Relaxed surfaces of La3Al5O12 (Ia-3d)

Miller indices refer to the conventional cell with roughly a = 12.5 Å. A slab's termination, or an adsorbate's site, needn't be the most stable one. Unless it was free, the lattice is the bulk crystal's, which may come from another functional.

A (110) slab (40 Al, 24 La and 96 O atoms), relaxed in r2SCAN with the first 72 atoms held:
160
Lattice="10.7391 0 0 3.5797 20.2499 0 0 0 24.4085" pbc="T T F"
O 4.067 4.196 10.523
O 8.462 5.929 10.523
O 11.227 14.321 10.523
O 4.882 16.054 10.523
O 9.612 0.119 10.613
O 2.917 10.006 10.613
O 6.032 10.244 10.613
O 10.076 20.131 10.613
La 8.054 1.898 11.108
Al 0.895 3.164 11.108
Al 11.634 6.961 11.108
La 4.475 8.227 11.108
La 4.475 12.023 11.108
Al 8.054 13.289 11.108
Al 8.054 17.086 11.108
La 11.634 18.352 11.108
O 9.928 3.692 11.215
O 2.601 6.433 11.215
O 6.349 13.817 11.215
O 9.76 16.558 11.215
O 4.242 1.318 11.306
O 8.287 8.807 11.306
O 11.402 11.443 11.306
O 4.707 18.932 11.306
O 1.127 1.437 11.511
O 11.402 8.688 11.511
O 8.287 11.562 11.511
O 7.822 18.813 11.511
O 7.331 3.973 12.114
O 5.198 6.152 12.114
O 3.751 14.098 12.114
O 12.358 16.277 12.114
Al 0 0 12.204
Al 5.37 0 12.204
Al 3.58 5.062 12.204
Al 8.949 5.062 12.204
Al 1.79 10.125 12.204
Al 7.159 10.125 12.204
Al 5.37 15.187 12.204
Al 10.739 15.187 12.204
O 1.961 3.973 12.295
O 10.568 6.152 12.295
O 9.12 14.098 12.295
O 6.988 16.277 12.295
O 6.497 1.437 12.897
O 6.032 8.688 12.897
O 2.917 11.562 12.897
O 13.192 18.813 12.897
O 9.612 1.318 13.102
O 2.917 8.807 13.102
O 6.032 11.443 13.102
O 10.076 18.932 13.102
O 4.559 3.692 13.193
O 7.97 6.433 13.193
O 11.718 13.817 13.193
O 4.39 16.558 13.193
La 2.685 1.898 13.3
Al 6.265 3.164 13.3
Al 6.265 6.961 13.3
La 9.844 8.227 13.3
La 9.844 12.023 13.3
Al 2.685 13.289 13.3
Al 13.424 17.086 13.3
La 6.265 18.352 13.3
O 4.242 0.119 13.795
O 8.287 10.006 13.795
O 11.402 10.244 13.795
O 4.707 20.131 13.795
O 9.437 4.196 13.886
O 3.092 5.929 13.886
O 5.857 14.321 13.886
O 10.252 16.054 13.886
O 6.758 1.292 7.788
O 3.177 11.417 7.788
O 5.274 4.24 7.896
O 12.433 14.365 7.896
O 0.111 0.181 8.13
Al 6.511 2.936 8.114
O 7.27 10.305 8.13
Al 2.931 13.061 8.114
O 12.166 9.244 8.247
O 8.586 19.369 8.248
O 7.955 3.929 8.399
La 3.09 4.411 8.42
O 4.376 14.054 8.398
La 10.249 14.537 8.42
O 3.508 2.238 8.733
O 4.406 9.012 8.684
Al 2.931 9.985 8.746
O 10.667 12.363 8.733
O 11.565 19.137 8.684
Al 10.09 20.11 8.746
Al 11.063 8.215 8.907
O 9.362 8.301 8.87
Al 7.483 18.34 8.909
O 5.783 18.426 8.87
La 9.888 4.678 8.984
Al 6.082 9.396 8.958
La 6.308 14.803 8.984
Al 13.241 19.521 8.958
La 1.843 0.633 9.329
La 9.002 10.758 9.329
O 1.119 3.403 9.374
O 11.366 6.583 9.377
O 8.278 13.528 9.374
O 7.787 16.708 9.377
O 6.552 7.666 9.475
O 13.711 17.791 9.475
O 6.191 2.765 9.891
O 2.611 12.89 9.891
La 6.281 5.166 10.064
Al 8.213 7.656 10.065
La 13.441 15.291 10.064
Al 4.633 17.781 10.065
Al 4.51 2.488 10.158
Al 11.669 12.613 10.158
Al 9.824 2.515 14.339
Al 2.823 7.644 14.324
Al 6.248 12.642 14.337
Al 9.982 17.771 14.325
La 11.611 5.137 14.49
La 8.032 15.264 14.489
O 0.795 2.677 14.787
O 7.957 12.804 14.784
O 6.494 3.598 14.986
O 5.998 6.634 15.043
O 11.908 7.81 14.975
O 2.917 13.731 14.983
O 13.159 16.764 15.044
O 8.328 17.933 14.976
La 7.465 0.758 15.17
La 3.901 10.879 15.166
La 4.565 4.646 15.438
Al 11.776 9.529 15.355
La 11.725 14.773 15.438
Al 8.18 19.651 15.361
O 8.848 7.965 15.509
Al 5.569 8.234 15.508
Al 8.137 9.561 15.527
O 5.291 18.096 15.51
Al 12.73 18.365 15.504
Al 4.566 19.687 15.528
La 8.36 5.459 15.612
O 3.888 8.24 15.597
La 4.781 15.582 15.612
O 11.049 18.371 15.596
O 8.902 2.253 15.769
O 5.326 12.381 15.768
O 6.454 9.533 16.044
O 13.626 19.653 16.05
Al 1.668 2.306 16.23
O 10.368 5.331 16.236
Al 8.825 12.432 16.23
O 6.789 15.448 16.238
O 5.55 0.395 16.303
O 2.763 3.601 16.254
O 1.983 10.524 16.297
O 9.926 13.721 16.253
O 1.977 0.659 16.353
O 9.123 10.783 16.358

A (110) slab (20 Al, 12 La and 48 O atoms), relaxed in RPBE with the first 36 atoms held:
80
Lattice="10.9052 0 0 -3.6351 10.2815 0 0 0 24.544" pbc="T T F"
O 4.144 4.266 10.561
O 8.579 6.016 10.561
O 9.751 0.132 10.659
O 2.972 10.15 10.659
La 8.179 1.928 11.159
Al 0.909 3.213 11.159
Al 0.909 7.069 11.159
La 4.544 8.354 11.159
O -0.823 3.753 11.254
O 2.641 6.528 11.254
O 4.299 1.331 11.352
O -2.481 8.95 11.352
O 1.154 1.463 11.579
O 0.663 8.819 11.579
O 7.448 4.021 12.174
O 5.275 6.26 12.174
Al 0 0 12.272
Al 5.453 0 12.272
Al -1.818 5.141 12.272
Al 3.635 5.141 12.272
O 1.995 4.021 12.37
O -0.178 6.26 12.37
O 6.607 1.463 12.965
O 6.116 8.819 12.965
O 9.751 1.331 13.193
O 2.972 8.95 13.193
O 4.629 3.753 13.29
O 8.093 6.528 13.29
La 2.726 1.928 13.385
Al 6.361 3.213 13.385
Al 6.361 7.069 13.385
La -0.909 8.354 13.385
O 4.299 0.132 13.885
O -2.481 10.15 13.885
O -1.309 4.266 13.983
O 3.126 6.016 13.983
O 6.825 1.3 7.779
O 5.37 4.294 7.894
Al 6.632 2.975 8.116
O 0.121 0.185 8.152
O 1.486 9.31 8.222
O 8.117 3.963 8.365
La 3.168 4.406 8.411
O 4.486 9.152 8.691
Al 2.978 10.118 8.748
O 3.563 2.246 8.758
Al 0.32 8.312 8.882
O -1.401 8.444 8.87
La -0.869 4.74 9.009
Al 6.181 9.539 8.983
La 1.851 0.63 9.374
O 1.13 3.473 9.398
O 0.601 6.669 9.407
O 6.655 7.775 9.495
O 6.31 2.82 9.927
La 6.379 5.244 10.108
Al -2.565 7.778 10.099
Al 4.597 2.519 10.201
Al -0.855 2.519 14.343
La 0.926 5.244 14.436
Al 2.888 7.778 14.445
O 0.857 2.82 14.617
O 1.203 7.775 15.049
O 6.583 3.473 15.146
O 6.054 6.669 15.137
La 7.304 0.63 15.17
La 4.583 4.74 15.535
Al 0.728 9.539 15.561
Al 5.773 8.312 15.662
O 4.051 8.444 15.674
O 9.016 2.246 15.786
Al -2.474 10.118 15.796
O -0.966 9.152 15.853
La 8.62 4.406 16.133
O 2.664 3.963 16.179
O 6.938 9.31 16.322
O 5.574 0.185 16.392
Al 1.179 2.975 16.428
O -0.083 4.294 16.65
O 1.373 1.3 16.765

A (110) slab (20 Al, 12 La and 48 O atoms), relaxed in RPBE with the first 50 atoms held:
80
Lattice="10.9052 0 0 -3.6351 10.2815 0 0 0 24.544" pbc="T T F"
O 6.825 1.3 6.529
O 5.37 4.294 6.644
O 0.121 0.185 6.902
Al 6.632 2.975 6.866
O 1.486 9.31 6.972
O 8.117 3.963 7.115
La 3.168 4.406 7.161
O 4.486 9.152 7.441
O 3.563 2.246 7.508
Al 2.978 10.118 7.498
Al 0.32 8.312 7.632
O -1.401 8.444 7.62
Al 6.181 9.539 7.733
La -0.869 4.74 7.759
La 1.851 0.63 8.124
O 1.13 3.473 8.148
O 0.601 6.669 8.157
O 6.655 7.775 8.245
O 6.31 2.82 8.677
Al -2.565 7.778 8.849
La 6.379 5.244 8.858
Al 4.597 2.519 8.951
O 4.144 4.266 9.311
O 8.579 6.016 9.311
O 9.751 0.132 9.409
O 2.972 10.15 9.409
La 8.179 1.928 9.909
Al 0.909 3.213 9.909
Al 0.909 7.069 9.909
La 4.544 8.354 9.909
O -0.823 3.753 10.004
O 2.641 6.528 10.004
O 4.299 1.331 10.102
O -2.481 8.95 10.102
O 1.154 1.463 10.329
O 0.663 8.819 10.329
O 7.448 4.021 10.924
O 5.275 6.26 10.924
Al 0 0 11.022
Al 5.453 0 11.022
Al -1.818 5.141 11.022
Al 3.635 5.141 11.022
O 1.995 4.021 11.12
O -0.178 6.26 11.12
O 6.607 1.463 11.715
O 6.116 8.819 11.715
O 9.751 1.331 11.943
O 2.972 8.95 11.943
O 4.629 3.753 12.04
O 8.093 6.528 12.04
Al 6.457 7.025 12.029
La 2.819 1.842 12.104
Al 6.333 3.231 12.097
La -1.098 8.39 12.055
O 4.256 0.008 12.583
O -2.456 10.28 12.613
O -1.309 4.293 12.71
O 3.249 6.053 12.775
Al -0.824 2.539 13.075
La 0.977 5.264 13.154
Al 2.926 7.799 13.215
O 0.895 2.826 13.341
O 6.088 6.716 13.791
O 1.245 7.728 13.828
O 6.599 3.485 13.864
La 7.287 0.674 13.955
Al 5.818 8.401 14.183
La 4.633 4.795 14.304
Al 0.707 9.455 14.267
O 4.101 8.521 14.385
O 9.045 2.27 14.526
O -1.006 9.112 14.541
Al -2.454 10.168 14.544
O 2.706 4.002 14.918
La 8.659 4.413 14.881
O 6.93 9.387 14.957
O 5.511 0.176 15.084
Al 1.232 3 15.144
O -0.048 4.308 15.366
O 1.442 1.33 15.515

A (110) slab (20 Al, 12 La and 48 O atoms), relaxed in r2SCAN with the first 36 atoms held:
80
Lattice="10.7388 0 0 -3.5796 10.1247 0 0 0 24.4082" pbc="T T F"
O 4.067 4.197 10.522
O 8.462 5.928 10.522
O 9.611 0.118 10.614
O 2.917 10.007 10.614
La 8.054 1.898 11.108
Al 0.895 3.164 11.108
Al 0.895 6.961 11.108
La 4.475 8.226 11.108
O -0.811 3.691 11.215
O 2.601 6.433 11.215
O 4.242 1.318 11.307
O -2.452 8.806 11.307
O 1.127 1.436 11.511
O 0.662 8.688 11.511
O 7.33 3.973 12.113
O 5.198 6.151 12.113
Al 0 0 12.204
Al 5.369 0 12.204
Al -1.79 5.062 12.204
Al 3.58 5.062 12.204
O 1.961 3.973 12.295
O -0.171 6.151 12.295
O 6.497 1.436 12.897
O 6.032 8.688 12.897
O 9.611 1.318 13.102
O 2.917 8.806 13.102
O 4.558 3.691 13.193
O 7.971 6.433 13.193
La 2.685 1.898 13.3
Al 6.264 3.164 13.3
Al 6.264 6.961 13.3
La -0.895 8.226 13.3
O 4.242 0.118 13.795
O -2.452 10.007 13.795
O -1.303 4.197 13.886
O 3.093 5.928 13.886
O 0.167 0.198 8
O 7.575 4.785 8.143
Al 5.277 7.968 8.226
O 4.368 6.54 8.29
O 1.346 9.554 8.313
O 4.483 9.536 8.4
O 3.365 2.442 8.67
La -1.157 4.382 8.828
Al 9.484 0.538 8.856
O 8.917 2.162 8.89
La 2.702 4.933 8.884
Al 0.376 8.32 8.943
O -1.323 8.382 8.897
Al 6.227 0.359 8.983
La 1.904 0.739 9.256
O 6.074 2.114 9.332
O 0.754 6.67 9.325
O 6.555 7.622 9.34
O 1.06 3.455 9.401
La 6.294 5.127 9.798
Al 4.464 2.448 10.018
Al -2.512 7.668 10.024
Al 9.833 2.448 14.391
Al 2.858 7.668 14.384
La 0.924 5.127 14.61
O 6.43 3.455 15.008
O 0.705 2.114 15.076
O 6.123 6.67 15.083
O 1.185 7.622 15.069
La 7.273 0.739 15.152
Al 0.858 0.359 15.425
O 3.547 2.162 15.518
La 8.072 4.933 15.524
Al 5.746 8.32 15.465
O 4.047 8.382 15.511
Al 4.115 0.538 15.552
La 4.212 4.382 15.58
O 8.735 2.442 15.738
O -0.887 9.536 16.008
O -1.002 6.54 16.118
O 6.716 9.554 16.095
Al -0.093 7.968 16.182
O 2.205 4.785 16.265
O 5.537 0.198 16.408

A (110) slab (20 Al, 12 La and 48 O atoms), relaxed in r2SCAN with the first 48 atoms held:
80
Lattice="10.7388 0 0 -3.5796 10.1247 0 0 0 24.4082" pbc="T T F"
O 0.167 0.198 6.75
O 7.575 4.785 6.893
O 4.368 6.54 7.04
Al 5.277 7.968 6.976
O 1.346 9.554 7.063
O 4.483 9.536 7.15
O 3.365 2.442 7.42
Al 9.484 0.538 7.606
O 8.917 2.162 7.64
La -1.157 4.382 7.578
La 2.702 4.933 7.634
O -1.323 8.382 7.647
Al 6.227 0.359 7.733
Al 0.376 8.32 7.693
La 1.904 0.739 8.006
O 6.074 2.114 8.082
O 0.754 6.67 8.075
O 6.555 7.622 8.09
O 1.06 3.455 8.151
La 6.294 5.127 8.548
Al 4.464 2.448 8.768
Al -2.512 7.668 8.774
O 4.067 4.197 9.272
O 8.462 5.928 9.272
O 9.611 0.118 9.364
O 2.917 10.007 9.364
La 8.054 1.898 9.858
Al 0.895 3.164 9.858
Al 0.895 6.961 9.858
La 4.475 8.226 9.858
O -0.811 3.691 9.965
O 2.601 6.433 9.965
O 4.242 1.318 10.057
O -2.452 8.806 10.057
O 1.127 1.436 10.261
O 0.662 8.688 10.261
O 7.33 3.973 10.863
O 5.198 6.151 10.863
Al 0 0 10.954
Al 5.369 0 10.954
O 1.961 3.973 11.045
Al -1.79 5.062 10.954
Al 3.58 5.062 10.954
O -0.171 6.151 11.045
O 6.497 1.436 11.647
O 6.032 8.688 11.647
O 9.611 1.318 11.852
O 2.917 8.806 11.852
Al 6.13 3.186 11.949
O 4.477 3.772 11.895
Al 6.431 6.825 11.904
La -0.964 8.269 11.901
La 2.801 1.935 11.95
O 8.097 6.316 11.975
O -2.37 9.99 12.373
O 4.213 0.062 12.485
O -1.107 4.144 12.594
O 3.14 6.011 12.659
Al -0.8 2.433 13.137
Al 2.884 7.726 13.171
La 0.963 5.193 13.341
O 6.425 3.462 13.65
O 6.162 6.678 13.662
O 0.812 2.057 13.758
Al 5.8 8.391 13.81
La 7.326 0.806 13.917
O 1.221 7.657 13.859
Al 0.965 0.311 14.052
Al 4.147 0.553 14.229
O 3.657 2.2 14.157
La 8.131 4.859 14.213
O 4.127 8.466 14.186
La 4.242 4.455 14.348
O 8.814 2.52 14.48
O 6.756 9.556 14.605
O -0.902 9.583 14.675
O -1.021 6.553 14.8
Al -0.139 7.992 14.852
O 2.243 4.757 15.004
O 5.562 0.233 15.101

A (110) slab with F added as an adsorbate (20 Al, 1 F, 12 La and 48 O atoms, net moment 1 μB), relaxed in r2SCAN with the first 48 atoms held:
81
Lattice="10.7388 0 0 -3.5796 10.1247 0 0 0 24.4082" pbc="T T F"
O 0.167 0.198 6.75
O 7.575 4.785 6.893
O 4.368 6.54 7.04
Al 5.277 7.968 6.976
O 1.346 9.554 7.063
O 4.483 9.536 7.15
O 3.365 2.442 7.42
Al 9.484 0.538 7.606
O 8.917 2.162 7.64
La -1.157 4.382 7.578
La 2.702 4.933 7.634
O -1.323 8.382 7.647
Al 6.227 0.359 7.733
Al 0.376 8.32 7.693
La 1.904 0.739 8.006
O 6.074 2.114 8.082
O 0.754 6.67 8.075
O 6.555 7.622 8.09
O 1.06 3.455 8.151
La 6.294 5.127 8.548
Al 4.464 2.448 8.768
Al -2.512 7.668 8.774
O 4.067 4.197 9.272
O 8.462 5.928 9.272
O 9.611 0.118 9.364
O 2.917 10.007 9.364
La 8.054 1.898 9.858
Al 0.895 3.164 9.858
Al 0.895 6.961 9.858
La 4.475 8.226 9.858
O -0.811 3.691 9.965
O 2.601 6.433 9.965
O 4.242 1.318 10.057
O -2.452 8.806 10.057
O 1.127 1.436 10.261
O 0.662 8.688 10.261
O 7.33 3.973 10.863
O 5.198 6.151 10.863
Al 0 0 10.954
Al 5.369 0 10.954
O 1.961 3.973 11.045
Al -1.79 5.062 10.954
Al 3.58 5.062 10.954
O -0.171 6.151 11.045
O 6.497 1.436 11.647
O 6.032 8.688 11.647
O 9.611 1.318 11.852
O 2.917 8.806 11.852
La 2.786 1.903 11.934
Al 6.143 3.18 11.934
O 4.479 3.77 11.894
O 8.08 6.303 11.943
Al 6.433 6.83 11.894
La -0.953 8.263 12.02
O -2.371 10.002 12.364
O 4.23 0.096 12.487
O -1.077 4.146 12.566
O 3.148 6 12.727
Al -0.772 2.435 13.136
La 0.891 5.298 13.173
Al 2.891 7.761 13.206
O 6.414 3.523 13.632
O 6.16 6.676 13.654
O 0.84 2.055 13.757
Al 5.823 8.401 13.8
La 7.381 0.811 13.923
O 1.276 7.647 13.924
Al 1.02 0.292 14.07
Al 4.145 0.568 14.242
O 3.652 2.256 14.167
La 8.17 4.921 14.21
O 4.156 8.484 14.192
La 4.328 4.408 14.262
O -1.026 6.659 14.286
O 8.829 2.582 14.462
O -0.889 9.609 14.613
O 6.771 9.572 14.588
Al -0.1 7.954 15.036
O 5.611 0.401 15.064
O 2.106 4.559 15.095
F 0.132 7.831 16.665

A (110) slab with F added as an adsorbate (20 Al, 1 F, 12 La and 48 O atoms, net moment 1 μB), relaxed in r2SCAN with the first 48 atoms held:
81
Lattice="10.7388 0 0 -3.5796 10.1247 0 0 0 24.4082" pbc="T T F"
O 0.167 0.198 6.75
O 7.575 4.785 6.893
O 4.368 6.54 7.04
Al 5.277 7.968 6.976
O 1.346 9.554 7.063
O 4.483 9.536 7.15
O 3.365 2.442 7.42
Al 9.484 0.538 7.606
O 8.917 2.162 7.64
La -1.157 4.382 7.578
La 2.702 4.933 7.634
O -1.323 8.382 7.647
Al 6.227 0.359 7.733
Al 0.376 8.32 7.693
La 1.904 0.739 8.006
O 6.074 2.114 8.082
O 0.754 6.67 8.075
O 6.555 7.622 8.09
O 1.06 3.455 8.151
La 6.294 5.127 8.548
Al 4.464 2.448 8.768
Al -2.512 7.668 8.774
O 4.067 4.197 9.272
O 8.462 5.928 9.272
O 9.611 0.118 9.364
O 2.917 10.007 9.364
La 8.054 1.898 9.858
Al 0.895 3.164 9.858
Al 0.895 6.961 9.858
La 4.475 8.226 9.858
O -0.811 3.691 9.965
O 2.601 6.433 9.965
O 4.242 1.318 10.057
O -2.452 8.806 10.057
O 1.127 1.436 10.261
O 0.662 8.688 10.261
O 7.33 3.973 10.863
O 5.198 6.151 10.863
Al 0 0 10.954
Al 5.369 0 10.954
O 1.961 3.973 11.045
Al -1.79 5.062 10.954
Al 3.58 5.062 10.954
O -0.171 6.151 11.045
O 6.497 1.436 11.647
O 6.032 8.688 11.647
O 9.611 1.318 11.852
O 2.917 8.806 11.852
Al 6.146 3.199 11.888
O 4.471 3.715 11.896
Al 6.433 6.854 11.904
O 8.103 6.334 11.996
La -0.961 8.284 11.964
La 2.773 1.929 12.052
O -2.399 10.023 12.334
O 4.219 0.066 12.563
O -1.159 4.126 12.68
O 3.178 5.962 12.728
La 0.908 5.143 13.096
Al 2.828 7.689 13.128
Al 9.813 2.397 13.183
O 6.541 3.619 13.515
O 1.095 7.468 13.533
O 6.092 6.74 13.632
O 0.739 1.988 13.806
Al 5.642 8.435 13.779
Al 0.883 0.189 14.04
La 7.027 0.941 14.021
O 2.351 3.57 14.089
O 3.969 8.546 14.192
Al 4.06 0.265 14.396
La 4.532 4.284 14.373
La 8.06 5.147 14.403
O 4.682 1.862 14.527
O 8.66 2.285 14.483
O -1.121 9.537 14.532
O 6.631 9.545 14.585
O -0.853 6.53 14.952
Al 0.1 7.98 14.952
O 1.214 9.225 15.46
F 6.232 4.905 15.907

A (110) slab with F added as an adsorbate (20 Al, 1 F, 12 La and 48 O atoms, net moment 1 μB), relaxed in r2SCAN with the first 48 atoms held:
81
Lattice="10.7388 0 0 -3.5796 10.1247 0 0 0 24.4082" pbc="T T F"
O 0.167 0.198 6.75
O 7.575 4.785 6.893
O 4.368 6.54 7.04
Al 5.277 7.968 6.976
O 1.346 9.554 7.063
O 4.483 9.536 7.15
O 3.365 2.442 7.42
Al 9.484 0.538 7.606
O 8.917 2.162 7.64
La -1.157 4.382 7.578
La 2.702 4.933 7.634
O -1.323 8.382 7.647
Al 6.227 0.359 7.733
Al 0.376 8.32 7.693
La 1.904 0.739 8.006
O 6.074 2.114 8.082
O 0.754 6.67 8.075
O 6.555 7.622 8.09
O 1.06 3.455 8.151
La 6.294 5.127 8.548
Al 4.464 2.448 8.768
Al -2.512 7.668 8.774
O 4.067 4.197 9.272
O 8.462 5.928 9.272
O 9.611 0.118 9.364
O 2.917 10.007 9.364
La 8.054 1.898 9.858
Al 0.895 3.164 9.858
Al 0.895 6.961 9.858
La 4.475 8.226 9.858
O -0.811 3.691 9.965
O 2.601 6.433 9.965
O 4.242 1.318 10.057
O -2.452 8.806 10.057
O 1.127 1.436 10.261
O 0.662 8.688 10.261
O 7.33 3.973 10.863
O 5.198 6.151 10.863
Al 0 0 10.954
Al 5.369 0 10.954
O 1.961 3.973 11.045
Al -1.79 5.062 10.954
Al 3.58 5.062 10.954
O -0.171 6.151 11.045
O 6.497 1.436 11.647
O 6.032 8.688 11.647
O 9.611 1.318 11.852
O 2.917 8.806 11.852
O 4.449 3.695 11.808
Al 6.455 6.838 11.884
Al 6.112 3.261 11.982
O 8.107 6.335 12.007
La -0.916 8.24 12.039
La 2.824 1.874 12.082
O -2.425 10.015 12.388
O -1.202 4.201 12.55
O 3.222 5.972 12.574
O 4.256 0.053 12.724
Al 9.738 2.507 13.049
La 1.021 4.908 13.139
Al 2.778 7.637 13.065
O 1.055 7.414 13.331
O 0.63 2.336 13.619
Al 5.702 8.551 13.621
O 6.262 3.811 13.662
O 6.161 6.834 13.658
La 7.206 0.749 13.87
Al 0.758 0.574 13.992
F 2.908 3.462 14.029
O 4.021 8.413 14.114
O 8.558 2.527 14.333
La 8.201 4.972 14.276
La 4.344 5.168 14.412
O 6.429 9.873 14.421
Al 0.387 10.099 14.598
O 2.328 0.439 14.684
O -0.554 5.993 14.876
Al 0.847 7.065 15.099
O 5.318 0.945 15.18
O 2.31 6.072 15.158
O 0.64 8.708 15.631

A (100) slab (40 Al, 24 La and 96 O atoms), relaxed in r2SCAN with the first 84 atoms held:
160
Lattice="12.4001 0 0 0 12.4001 0 0 0 28.0401" pbc="T T F"
Al 0 3.1 9.679
La 6.2 3.1 9.679
La 0 9.3 9.679
Al 6.2 9.3 9.679
O 8.746 2.674 9.952
O 3.655 3.526 9.952
O 9.855 8.875 9.952
O 2.546 9.726 9.952
O 10.576 0.426 10.674
O 1.824 5.774 10.674
O 8.024 6.626 10.674
O 4.376 11.975 10.674
O 0.554 1.824 10.803
O 11.846 4.376 10.803
O 5.646 8.024 10.803
O 6.755 10.576 10.803
Al 0 0 11.229
Al 6.2 0 11.229
La 3.1 1.55 11.229
Al 9.3 1.55 11.229
Al 3.1 4.65 11.229
La 9.3 4.65 11.229
Al 0 6.2 11.229
Al 6.2 6.2 11.229
La 3.1 7.75 11.229
Al 9.3 7.75 11.229
Al 3.1 10.85 11.229
La 9.3 10.85 11.229
O 5.646 1.824 11.654
O 6.755 4.376 11.654
O 0.554 8.024 11.654
O 11.846 10.576 11.654
O 8.024 0.426 11.783
O 4.376 5.774 11.783
O 10.576 6.626 11.783
O 1.824 11.975 11.783
O 9.855 2.674 12.505
O 2.546 3.526 12.505
O 8.746 8.875 12.505
O 3.655 9.726 12.505
La 0 3.1 12.779
Al 6.2 3.1 12.779
Al 0 9.3 12.779
La 6.2 9.3 12.779
O 11.975 0.554 13.052
O 0.426 5.646 13.052
O 6.626 6.755 13.052
O 5.774 11.846 13.052
O 3.526 1.276 13.774
O 8.875 4.924 13.774
O 2.674 7.476 13.774
O 9.726 11.124 13.774
O 7.476 2.546 13.903
O 4.924 3.655 13.903
O 11.124 8.746 13.903
O 1.276 9.855 13.903
La 1.55 0 14.329
Al 4.65 0 14.329
La 7.75 0 14.329
Al 10.85 0 14.329
Al 3.1 3.1 14.329
Al 9.3 3.1 14.329
Al 1.55 6.2 14.329
La 4.65 6.2 14.329
Al 7.75 6.2 14.329
La 10.85 6.2 14.329
Al 3.1 9.3 14.329
Al 9.3 9.3 14.329
O 1.276 2.546 14.754
O 11.124 3.655 14.754
O 4.924 8.746 14.754
O 7.476 9.855 14.754
O 9.726 1.276 14.883
O 2.674 4.924 14.883
O 8.875 7.476 14.883
O 3.526 11.124 14.883
O 5.774 0.554 15.605
O 6.626 5.646 15.605
O 0.426 6.755 15.605
O 11.975 11.846 15.605
Al 0 3.1 15.879
La 6.2 3.1 15.879
La 0 9.3 15.879
Al 6.2 9.3 15.879
La 12.213 3.268 6.602
O 0.344 1.066 6.948
O 11.979 5.557 6.924
O 5.691 6.523 6.894
Al 1.201 10.182 6.944
O 6.637 11.994 6.873
O 2.302 11.462 7.179
O 1.974 8.73 7.413
O 11.973 10.265 7.373
O 3.422 4.79 7.646
O 9.812 7.677 7.608
O 8.978 1.311 7.676
O 7.66 3.841 7.846
O 4.79 2.316 7.877
La 7.616 6.203 7.864
La 4.781 12.359 7.901
Al 7.778 0.019 8.063
La 10.868 0.062 8.061
Al 1.448 0.308 8.123
Al 4.672 5.988 8.14
La 1.575 6.085 8.105
Al 10.841 6.309 8.112
Al 3.258 3.076 8.305
Al 9.176 3.104 8.321
O 1.192 3.616 8.414
Al 9.041 9.111 8.374
O 9.001 10.97 8.435
O 11.084 2.668 8.484
Al 3.401 9.02 8.464
O 9.829 4.975 8.64
O 7.416 8.65 8.626
O 4.885 9.852 8.601
O 2.604 1.394 8.741
O 3.577 7.288 8.824
O 6.704 0.491 9.435
O 12.049 6.858 9.382
O 0.429 11.927 9.412
O 5.788 5.574 9.462
O 3.792 2.724 16.227
O 8.656 3.499 16.205
O 2.551 8.883 16.154
O 9.838 9.729 16.154
O 4.353 6.524 16.913
O 8.043 12.08 16.905
O 11.812 1.765 16.977
O 0.596 4.42 16.972
O 5.856 10.568 17.049
O 6.538 8.043 17.075
Al 6.19 6.214 17.235
Al 6.23 12.393 17.236
O 2.236 0.755 17.346
O 10.292 5.462 17.336
Al 0.173 6.189 17.287
Al 12.155 12.389 17.291
Al 3.13 7.746 17.426
Al 9.246 10.855 17.427
La 9.366 1.655 17.545
La 3.022 4.555 17.544
La 2.993 10.925 17.545
La 9.414 7.718 17.56
O 11.674 7.713 17.622
O 0.725 10.931 17.633
Al 3.752 1.545 17.722
Al 8.75 4.667 17.673
O 6.721 1.68 17.792
O 5.717 4.545 17.812
O 1.861 6.602 17.942
O 10.505 11.994 17.958
O 7.78 6.099 18.076
O 4.699 0.091 18.156
O 3.951 8.821 18.592
O 8.432 9.788 18.595
Al 6.232 3.115 18.742
O 4.414 2.721 18.921
O 8.071 3.49 18.884
La 6.175 9.329 18.937
